Relaxed crystal structures

Ba2GdTaO6 (Fm-3m), relaxed in r2SCAN:
{"group": "Fm-3m", "cell": {"a": 8.52}, "sites": [["Ba", "8c", 0.25, 0.25, 0.25], ["Gd", "4a", 0, 0, 0], ["Ta", "4b", 0.5, 0.5, 0.5], ["O", "24e", 0.2661, 0, 0]]}

Ba2CeTaO6 (Fm-3m), relaxed in r2SCAN:
{"group": "Fm-3m", "cell": {"a": 8.643}, "sites": [["Ba", "8c", 0.25, 0.25, 0.25], ["Ce", "4a", 0, 0, 0], ["Ta", "4b", 0.5, 0.5, 0.5], ["O", "24e", 0.2696, 0, 0]]}

Sr2LuTaO6 (Fm-3m), relaxed in r2SCAN:
{"group": "Fm-3m", "cell": {"a": 8.263}, "sites": [["Sr", "8c", 0.25, 0.25, 0.25], ["Lu", "4a", 0, 0, 0], ["Ta", "4b", 0.5, 0.5, 0.5], ["O", "24e", 0.2609, 0, 0]]}

Ba2EuTaO6 (Fm-3m), relaxed in r2SCAN:
{"group": "Fm-3m", "cell": {"a": 8.537}, "sites": [["Ba", "8c", 0.25, 0.25, 0.25], ["Eu", "4a", 0, 0, 0], ["Ta", "4b", 0.5, 0.5, 0.5], ["O", "24e", 0.2667, 0, 0]]}
